Relaxed surfaces of ZrW2 (Fd-3m)

Miller indices refer to the conventional cell with roughly a = 7.6 Å. A slab's termination, or an adsorbate's site, needn't be the most stable one. Unless it was free, the lattice is the bulk crystal's, which may come from another functional.

A (331) slab (24 W and 12 Zr atoms), relaxed in r2SCAN with the first 14 atoms held:
36
Lattice="5.3964 0 0 2.6982 11.7611 0 0 0 25.286" pbc="T T F"
Zr 4.047 6.5 10.783
W 4.047 11.452 11.002
Zr 1.349 4.643 11.22
W 2.698 1.857 11.877
W 5.396 1.857 11.877
W 6.745 7.738 11.877
Zr 6.745 10.833 12.534
W 4.047 4.024 12.752
Zr 4.047 8.976 12.971
W 1.349 0.31 13.628
W 2.698 6.19 13.628
W 5.396 6.19 13.628
Zr 1.349 3.405 14.284
W 6.745 8.357 14.503
W 4.046 2.823 7.744
Zr 4.047 7.611 7.892
W 2.699 4.981 8.412
W 5.395 4.981 8.412
W 4.047 10.813 8.552
Zr 1.349 2.214 9.056
W 6.745 7.037 9.238
Zr 4.047 0.319 9.501
W 4.047 3.412 10.147
W 2.687 9.259 10.093
W 5.407 9.259 10.093
Zr 4.047 1.586 14.689
W 4.047 4.649 15.404
W 2.707 10.564 15.401
W 5.388 10.564 15.401
Zr 4.048 7.777 15.941
W 1.35 1.003 16.232
Zr 6.746 5.893 16.402
W 6.746 8.994 16.941
W 2.706 3.09 17.003
W 5.388 3.09 17.003
Zr 4.049 0.511 17.575

A (311) slab (20 W and 10 Zr atoms), relaxed in r2SCAN with the first 11 atoms held:
30
Lattice="5.3964 0 0 -2.6982 8.9489 0 0 0 25.6422" pbc="T T F"
W 1.349 2.034 10.952
W 0 6.508 10.952
W 2.698 6.508 10.952
Zr 4.047 0.407 11.239
W 1.349 4.474 12.102
Zr -1.349 8.542 12.965
W 0 2.441 13.253
W 2.698 2.441 13.253
W 1.349 6.915 13.253
Zr -1.349 5.288 13.54
W 4.047 0.407 14.403
W 4.047 3.671 7.755
Zr 1.349 7.744 8.448
W -0.039 1.652 8.721
W 2.738 1.652 8.722
W -1.349 5.993 8.723
Zr 1.349 4.436 9.011
W -1.349 8.538 9.729
Zr 4.047 3.655 10.708
Zr 1.349 4.468 15.237
W 0.001 7.316 15.546
W 2.696 7.315 15.546
W 4.047 2.843 15.574
Zr 1.349 1.211 15.826
W -1.349 5.267 16.722
Zr 4.047 0.384 17.476
W 0.086 3.269 17.735
W 2.611 3.269 17.734
W -1.349 7.738 17.681
Zr 1.349 6.063 17.993

A (531) slab (32 W and 16 Zr atoms), relaxed in r2SCAN with the first 19 atoms held:
48
Lattice="9.3468 0 0 -1.5578 9.2161 0 0 0 24.8361" pbc="T T F"
Zr 1.558 0.263 10.402
W 4.673 0 10.886
W -0.779 4.608 10.886
W 3.895 4.608 10.886
Zr 6.231 8.953 11.37
W 6.231 5.793 11.531
Zr 6.231 2.633 11.692
W 0 2.37 12.176
W -0.779 6.978 12.176
W 3.895 6.978 12.176
Zr 3.116 2.107 12.66
W 1.558 8.163 12.821
Zr 1.558 5.003 12.982
W 0.779 0.132 13.466
W 5.452 0.132 13.466
W 4.673 4.74 13.466
Zr 7.789 4.476 13.95
W 7.789 1.317 14.111
Zr 6.231 7.373 14.272
Zr 1.604 1.781 7.71
W 0.024 7.991 7.881
Zr 0.016 4.69 8.03
W 2.947 4.444 8.44
W 2.261 9.068 8.377
W 7.028 9.095 8.398
Zr 6.214 4.206 8.925
W 6.246 1.002 8.978
Zr 4.665 7.142 9.181
W 3.911 2.226 9.59
W 8.519 2.218 9.565
W 7.801 6.876 9.576
Zr 1.552 6.588 10.102
W 1.54 3.409 10.275
W 0 7.107 14.739
W 0.786 2.517 14.751
W 5.463 2.487 14.84
Zr 3.129 6.838 15.258
W 3.152 3.681 15.414
Zr 3.087 0.529 15.536
W 6.305 0.203 16.01
W 5.51 4.93 15.991
W 0.753 4.88 16.054
Zr -1.551 9.199 16.427
W 7.724 6.077 16.642
Zr 7.843 2.911 16.758
W 1.454 2.615 17.14
W 0.669 7.264 17.118
W 5.528 7.296 17.122

A (531) slab (64 W and 32 Zr atoms), relaxed in r2SCAN with the first 38 atoms held:
96
Lattice="9.3468 0 0 3.1156 18.4321 0 0 0 25.3199" pbc="T T F"
W 6.231 0.527 10.725
W 7.789 9.743 10.725
Zr 3.116 1.053 10.886
Zr 4.673 10.269 10.886
W 7.789 2.633 11.37
W 3.895 7.241 11.37
W 8.568 7.241 11.37
W 9.347 11.849 11.37
W 5.452 16.457 11.37
W 10.126 16.457 11.37
Zr 3.116 4.213 11.854
Zr 4.673 13.429 11.854
W 9.347 4.74 12.015
W 10.905 13.956 12.015
Zr 6.231 5.266 12.176
Zr 7.789 14.482 12.176
W 0.779 2.238 12.66
W 5.452 2.238 12.66
W 1.558 6.846 12.66
W 2.337 11.454 12.66
W 7.01 11.454 12.66
W 3.116 16.062 12.66
Zr 6.231 8.426 13.144
Zr 7.789 17.642 13.144
W 3.116 8.953 13.305
W 4.673 18.169 13.305
Zr 7.789 0.263 13.466
Zr 9.347 9.479 13.466
W 3.116 1.843 13.95
W 3.895 6.451 13.95
W 8.568 6.451 13.95
W 4.673 11.059 13.95
W 5.452 15.667 13.95
W 10.126 15.667 13.95
Zr 7.789 3.423 14.434
Zr 9.347 12.639 14.434
W 4.673 3.95 14.595
W 6.231 13.166 14.595
W 1.515 8.506 7.722
W 2.299 12.943 7.724
W 7.013 12.96 7.707
Zr 6.212 10.048 8.091
Zr 4.62 0.762 8.181
W 3.08 10.45 8.228
W 1.651 1.287 8.362
Zr 9.368 11.049 8.425
Zr 7.746 1.825 8.51
W 3.856 8.061 8.83
W 8.66 8.084 8.848
W 4.654 12.615 8.77
W 3.128 3.382 8.882
W 5.443 17.34 8.87
W 10.138 17.405 8.899
Zr 9.34 14.195 9.308
Zr 7.792 5.012 9.39
W 6.207 14.779 9.403
W 4.656 5.529 9.457
Zr 1.591 6.113 9.638
Zr 3.121 15.222 9.599
W 5.44 3.075 10.048
W 6.234 7.624 10.006
W 0.8 3.007 10.064
W 2.339 12.237 10.102
W 6.991 12.244 10.085
W 7.785 16.845 10.055
Zr 0.006 0.007 10.583
Zr 1.573 9.224 10.616
Zr 3.098 13.693 14.693
Zr 1.539 4.48 14.758
W 5.464 1.429 15.218
W 0.773 1.46 15.232
W 2.32 10.644 15.244
W 6.248 6.064 15.269
W 7.017 10.645 15.283
W 7.777 15.261 15.313
Zr 1.515 7.641 15.653
W 7.824 8.177 15.831
Zr 3.116 16.823 15.754
Zr 4.664 8.66 15.912
W 9.352 17.348 15.909
Zr 6.232 17.92 16.01
W 3.86 5.578 16.359
W 9.343 10.295 16.449
W 7.8 1.062 16.544
W 8.537 5.566 16.48
W 5.379 14.808 16.495
W 10.161 14.81 16.467
Zr 4.625 11.961 16.837
Zr 3.106 2.559 16.91
W 9.273 3.229 17.049
W 10.865 12.404 16.997
Zr 6.249 3.635 17.214
Zr 7.857 12.878 17.198
W 0.827 0.659 17.563
W 5.429 0.782 17.611
W 3.143 14.372 17.589

A (221) slab (64 W and 32 Zr atoms), relaxed in r2SCAN:
96
Lattice="5.3964 0 0 0 32.3783 0 0 0 25.1755" pbc="T T F"
W 0.015 3.64 7.752
W 2.683 3.64 7.752
Zr 1.349 10.645 8.034
Zr 1.349 26.868 7.995
W 1.349 5.812 8.228
W 1.349 13.936 8.322
W 1.349 22.078 8.343
W 1.349 30.152 8.329
Zr 1.349 0.934 8.566
Zr 1.349 16.973 8.583
W 2.7 24.321 8.776
W 5.395 24.321 8.776
W 0.02 8.11 8.873
W 2.679 8.11 8.873
Zr 4.047 15.247 9.186
Zr 4.047 31.467 9.211
W 4.047 2.268 9.412
W 4.047 10.25 9.426
W 4.047 18.359 9.433
W 4.047 26.452 9.387
Zr 4.047 5.426 9.706
Zr 4.047 21.648 9.679
W 2.709 12.536 10.02
W 5.385 12.536 10.02
W 2.706 28.752 10.018
W 5.389 28.752 10.018
Zr 1.349 19.779 10.315
Zr 1.349 3.635 10.409
W 1.349 6.756 10.743
W 1.349 14.809 10.711
W 1.349 22.945 10.657
W 1.349 31.038 10.694
Zr 1.349 26.083 11.001
Zr 1.349 9.868 11.07
W 0.002 0.92 11.33
W 2.696 0.92 11.33
W 0 17.078 11.288
W 2.698 17.078 11.288
Zr 4.047 24.289 11.601
Zr 4.047 8.092 11.692
W 4.047 19.349 11.872
W 4.047 27.438 11.93
W 4.047 3.155 11.987
W 4.047 11.231 11.967
Zr 4.047 14.384 12.273
Zr 4.047 30.574 12.289
W 2.701 5.399 12.62
W 5.394 5.399 12.62
W 0.002 21.583 12.556
W 2.696 21.583 12.556
Zr 1.349 12.598 12.902
Zr 1.349 28.786 12.886
W 1.349 15.751 13.209
W 1.349 23.827 13.188
W 1.349 31.922 13.245
W 1.349 7.633 13.303
Zr 1.349 18.89 13.484
Zr 1.349 2.693 13.575
W 2.701 26.062 13.845
W 5.394 26.062 13.845
W 0 9.903 13.887
W 2.698 9.903 13.887
Zr 4.047 17.114 14.106
Zr 4.047 0.899 14.174
W 4.047 20.226 14.433
W 4.047 4.036 14.518
W 4.047 12.173 14.465
W 4.047 28.322 14.481
Zr 4.047 23.347 14.767
Zr 4.047 7.203 14.861
W 0.011 14.446 15.156
W 2.687 14.446 15.156
W 0.008 30.608 15.158
W 2.691 30.608 15.158
Zr 1.349 5.334 15.497
Zr 1.349 21.556 15.469
W 1.349 8.622 15.743
W 1.349 16.732 15.75
W 1.349 0.53 15.788
W 1.349 24.714 15.763
Zr 1.349 11.735 15.989
Zr 1.349 27.893 15.964
W 2.718 18.872 16.302
W 5.377 18.872 16.302
W 0.002 2.661 16.399
W 2.697 2.661 16.399
Zr 4.047 10.009 16.592
Zr 4.047 26.048 16.609
W 4.047 4.904 16.832
W 4.047 29.209 16.847
W 4.047 13.046 16.854
W 4.047 21.17 16.948
Zr 4.047 16.337 17.142
Zr 4.047 0.114 17.18
W 2.713 23.342 17.423
W 5.381 23.342 17.423

A (221) slab (32 W and 16 Zr atoms), relaxed in r2SCAN with the first 18 atoms held:
48
Lattice="5.3964 0 0 0 16.1891 0 0 0 24.8575" pbc="T T F"
Zr 4.047 5.396 10.68
W 0 12.592 10.998
W 2.698 12.592 10.998
Zr 1.349 3.598 11.316
W 1.349 6.745 11.634
W 1.349 14.84 11.634
Zr 1.349 9.893 11.952
W 0 0.899 12.27
W 2.698 0.899 12.27
Zr 4.047 8.095 12.588
W 4.047 3.148 12.906
W 4.047 11.242 12.906
Zr 4.047 14.39 13.224
W 0 5.396 13.542
W 2.698 5.396 13.542
Zr 1.349 12.592 13.86
W 1.349 7.645 14.178
W 1.349 15.739 14.178
Zr 4.047 6.189 7.689
W 4.047 9.468 8.01
W 4.047 1.373 8.066
Zr 4.047 12.507 8.29
W 0.001 3.624 8.483
W 2.698 3.624 8.483
Zr 1.349 10.779 8.878
W 1.349 5.755 9.085
W 1.349 13.885 9.152
Zr 1.349 0.95 9.404
W 0.011 8.059 9.699
W 2.687 8.059 9.699
Zr 4.047 15.284 10.05
W 4.047 2.258 10.372
W 4.047 10.329 10.399
Zr 1.349 2.677 14.479
W 2.709 9.934 14.842
W 5.386 9.934 14.842
Zr 4.047 0.881 15.19
W 4.047 4.047 15.468
W 4.047 12.22 15.47
Zr 4.047 7.227 15.666
W 0.02 14.367 16.034
W 2.678 14.367 16.034
Zr 1.349 5.388 16.309
W 1.349 8.547 16.542
W 1.349 0.499 16.668
Zr 1.349 11.823 16.864
W 0.014 2.676 17.134
W 2.684 2.676 17.134

A (511) slab (56 W and 28 Zr atoms), relaxed in r2SCAN:
84
Lattice="10.7928 0 0 -2.6982 14.0202 0 0 0 25.281" pbc="T T F"
W 6.751 1.679 7.842
Zr 4.07 0.195 8.27
Zr 9.422 0.2 8.263
W 1.345 4.48 8.432
W 6.742 4.463 8.387
W -0.082 11.391 8.358
W 2.77 11.434 8.375
W 8.154 11.411 8.351
W 5.355 11.46 8.364
Zr -1.361 8.628 8.517
Zr 4.061 8.645 8.518
W 1.347 6.901 9.022
W 6.745 6.904 9.015
Zr 4.043 5.454 9.545
Zr 9.445 5.45 9.549
W 0.037 2.621 9.72
W 2.661 2.623 9.718
W 5.378 2.623 9.709
W 8.111 2.619 9.709
W 1.35 9.569 9.652
W 6.747 9.562 9.68
Zr -1.351 13.721 9.943
Zr 4.051 13.748 9.936
W 1.347 12.182 10.439
W 6.747 12.177 10.45
Zr -1.352 10.634 11.017
Zr 4.052 10.644 11.01
W -0.001 7.781 11.147
W 2.699 7.785 11.143
W 4.03 0.804 11.169
W 9.459 0.8 11.174
W 5.391 7.78 11.155
W 8.101 7.776 11.158
Zr 1.349 4.92 11.36
Zr 6.745 4.931 11.36
W 4.039 3.398 11.921
W 9.451 3.395 11.924
Zr 1.348 1.824 12.452
Zr 6.743 1.829 12.462
W 4.046 5.973 12.639
W 9.445 5.97 12.642
W 0 12.982 12.64
W 2.69 12.983 12.639
W 5.396 12.982 12.64
W 8.103 12.98 12.642
Zr 1.35 10.119 12.829
Zr 6.748 10.114 12.819
W -1.341 8.545 13.36
W 4.04 8.549 13.357
Zr 1.349 7.023 13.921
Zr 6.746 7.012 13.921
W -0.001 4.158 14.138
W 2.7 4.162 14.134
W 5.39 4.167 14.123
W 8.1 4.164 14.126
W -1.332 11.139 14.112
W 4.032 11.143 14.107
Zr 4.05 1.31 14.264
Zr 9.439 1.299 14.271
W -1.347 13.781 14.842
W 4.045 13.786 14.831
Zr 1.351 12.242 15.338
Zr 6.742 12.215 15.345
W 1.348 2.374 15.629
W 6.744 2.381 15.601
W 0.038 9.32 15.563
W 2.661 9.322 15.561
W 5.38 9.324 15.572
W 8.113 9.32 15.572
Zr 4.046 6.493 15.732
Zr 9.448 6.489 15.736
W 1.351 5.042 16.259
W 6.746 5.039 16.266
Zr 4.059 3.315 16.764
Zr 9.43 3.299 16.763
W 1.353 7.463 16.849
W -0.072 0.509 16.906
W 5.336 0.533 16.93
W 8.136 0.483 16.917
W 2.78 0.552 16.923
W 6.749 7.48 16.894
Zr -1.372 11.748 17.011
Zr 4.069 11.744 17.018
W 6.74 10.265 17.439
